Relaxed crystal structures

KCrO2 (I-42d), relaxed in r2SCAN:
{"group": "I-42d", "cell": {"a": 5.855, "c": 7.013}, "sites": [["Cr", "4a", 0, 0, 0], ["K", "4b", 0, 0, 0.5], ["O", "8d", 0.1306, 0.25, 0.125]]}

KVO2 (P41212), relaxed in r2SCAN:
{"group": "P4_12_12", "cell": {"a": 5.573, "c": 8.291}, "sites": [["V", "4a", 0.2948, 0.2948, 0], ["K", "4a", 0.7281, 0.7281, 0], ["O", "8b", 0.2501, 0.119, 0.1929]]}

K3Mn4O8 (C2/m), relaxed in r2SCAN:
{"group": "C2/m", "cell": {"a": 11.078, "b": 5.753, "c": 6.98, "beta": 119.3}, "sites": [["K", "2a", 0, 0, 0], ["K", "4e", 0.25, 0.25, 0], ["Mn", "2c", 0, 0, 0.5], ["Mn", "2d", 0, 0.5, 0.5], ["Mn", "4f", 0.25, 0.25, 0.5], ["O", "4i", 0.2052, 0, 0.6494], ["O", "4i", 0.2618, 0, 0.3305], ["O", "8j", 0.0087, 0.248, 0.3254]]}
